Relaxed structures: Ge/Zn0.5Cd0.5S0.5Se0.5 on GaAs(110)

Each layer is strained to the substrate's lattice, and an alloy is one quasirandom cell.

Bulk Zn0.5Cd0.5S0.5Se0.5, strained in its (110) plane (8 Cd, 8 S, 8 Se and 8 Zn atoms), relaxed in r2SCAN+rVV10:
32
Lattice="7.9917 0 0 0 11.302 0 0 0 8.2389" pbc="T T T"
Se 6.005 4.172 1.042
Cd 4.116 0.074 1.136
Zn 7.89 0.15 1.085
Zn 4.041 5.607 1.065
Zn 7.934 5.654 1.126
Se 1.874 10.043 1.057
Se 1.981 4.318 1.178
S 6.158 9.901 1.198
S 7.97 1.517 2.978
Se 4.125 7.084 2.988
S 4.014 1.637 3.107
Zn 1.966 2.773 3.056
Zn 6.027 2.837 3.119
S 7.838 6.923 3.102
Cd 1.88 8.411 3.106
Zn 6.111 8.487 3.064
Cd 4.046 0 5.022
Se 1.876 4.188 5.021
Zn 7.883 5.584 5.036
S 6.042 9.773 5.003
Cd 7.948 0.13 5.106
S 6.139 4.05 5.132
Cd 4.107 5.548 5.109
S 1.964 9.918 5.116
Se 4.112 1.479 7.176
Zn 6.086 2.88 7.175
Se 7.959 6.802 7.183
Cd 1.937 8.507 7.185
S 7.837 1.365 7.326
Cd 1.887 2.848 7.265
Se 4.024 6.965 7.303
Cd 6.059 8.602 7.257

A superlattice of the two layers (16 Cd, 64 Ge, 16 S, 16 Se and 16 Zn atoms), relaxed in r2SCAN:
128
Lattice="7.9917 0 0 0 11.302 0 0 0 32.4652" pbc="T T T"
Ge 5.999 4.289 0.936
Ge 5.996 10.033 1.032
Ge 1.976 10.078 1.014
Ge 4.005 0.116 1.149
Ge 7.962 0.151 1.129
Ge 1.993 4.382 1.069
Ge 4.023 5.709 1.138
Ge 7.964 5.72 1.097
Ge 3.988 1.658 3.046
Ge 7.979 1.671 3.047
Ge 5.982 3.064 3.045
Ge 3.995 7.301 3.011
Ge 7.978 7.305 2.987
Ge 1.988 8.713 3.031
Ge 1.99 3.062 3.097
Ge 5.988 8.71 3.068
Ge 3.984 0.206 5.02
Ge 7.987 0.203 5.016
Ge 5.981 4.471 5.035
Ge 3.982 5.881 5.019
Ge 7.985 5.873 4.997
Ge 1.991 10.089 5.048
Ge 1.99 4.463 5.079
Ge 5.985 10.102 5.068
Ge 3.989 1.63 7.009
Ge 7.984 1.626 7.012
Ge 5.988 3.043 7.025
Ge 3.988 7.282 7.025
Ge 7.983 7.275 7.012
Ge 1.988 8.688 7.047
Ge 1.989 3.039 7.06
Ge 5.988 8.689 7.063
Ge 3.993 0.213 8.998
Ge 7.983 0.215 9.014
Ge 5.989 4.443 9.034
Ge 3.992 5.857 9.014
Ge 7.984 5.859 9.015
Ge 1.991 10.108 9.034
Ge 1.992 4.448 9.054
Ge 5.988 10.101 9.061
Ge 3.993 1.611 10.993
Ge 7.99 1.619 11.014
Ge 1.999 3.03 11.049
Ge 5.989 3.028 11.035
Ge 0 7.279 11.01
Ge 3.991 7.267 11.009
Ge 1.999 8.685 11.024
Ge 5.988 8.679 11.064
Ge 0.001 0.208 13.007
Ge 3.995 0.206 12.984
Ge 1.994 4.468 13.036
Ge 6.001 4.487 13.011
Ge 0.004 5.884 13.013
Ge 3.997 5.887 13.022
Ge 1.996 10.095 13.026
Ge 5.997 10.1 13.074
Ge 1.969 2.9 14.921
Ge 6.016 2.923 14.89
Ge 1.989 8.533 14.922
Ge 4.007 1.568 14.987
Ge 6.022 8.55 15.004
Ge 7.97 1.481 15.08
Ge 0.008 7.121 15.117
Ge 4.003 7.157 15.108
Zn 4.019 5.599 16.927
Zn 7.965 5.649 17.029
Se 1.907 9.827 17.01
Cd 4.134 11.297 16.968
Zn 7.9 11.299 16.969
Se 6.001 4.119 17.067
Se 1.99 4.154 17.052
S 6.138 9.689 17.093
S 7.97 1.291 18.94
Zn 1.969 2.547 18.939
Se 4.13 6.857 19.009
Zn 6.108 8.26 18.997
S 4.02 1.424 19.072
Zn 6.03 2.618 19.083
S 7.845 6.715 19.127
Cd 1.893 8.176 19.073
Se 1.88 3.964 20.913
S 6.049 9.583 20.913
Zn 7.891 5.356 21.027
Cd 4.048 11.101 20.989
S 6.149 3.822 21.101
Cd 4.113 5.307 21.113
S 1.965 9.72 21.053
Cd 7.954 11.24 21.081
Zn 6.089 2.653 23.142
Cd 1.941 8.297 23.116
Se 4.118 1.256 23.155
Cd 1.902 2.641 23.173
Se 7.968 6.587 23.151
Cd 6.066 8.385 23.153
S 7.852 1.158 23.296
Se 4.028 6.755 23.277
Se 6.004 3.961 25.234
Se 1.88 9.815 25.239
Se 1.99 4.097 25.339
Zn 4.044 5.402 25.28
Zn 7.94 5.431 25.326
S 6.16 9.677 25.339
Zn 7.899 11.222 25.28
Cd 4.118 11.153 25.36
S 7.97 1.295 27.162
Zn 1.968 2.544 27.206
Se 4.136 6.86 27.211
Zn 6.116 8.276 27.208
S 4.017 1.411 27.335
Zn 6.029 2.614 27.292
S 7.841 6.706 27.293
Cd 1.89 8.183 27.287
S 6.044 9.591 29.11
Se 1.872 3.941 29.175
Zn 7.884 5.326 29.199
S 6.134 3.805 29.315
Cd 4.099 5.287 29.313
S 1.966 9.715 29.274
Cd 4.042 11.094 29.279
Cd 7.957 11.224 29.307
Se 7.972 6.722 31.28
Se 3.996 6.847 31.441
Cd 6.043 8.544 31.431
Se 4.108 1.306 31.463
S 7.872 1.259 31.517
Cd 1.918 2.818 31.548
Zn 6.085 2.821 31.483
Cd 1.931 8.507 31.489
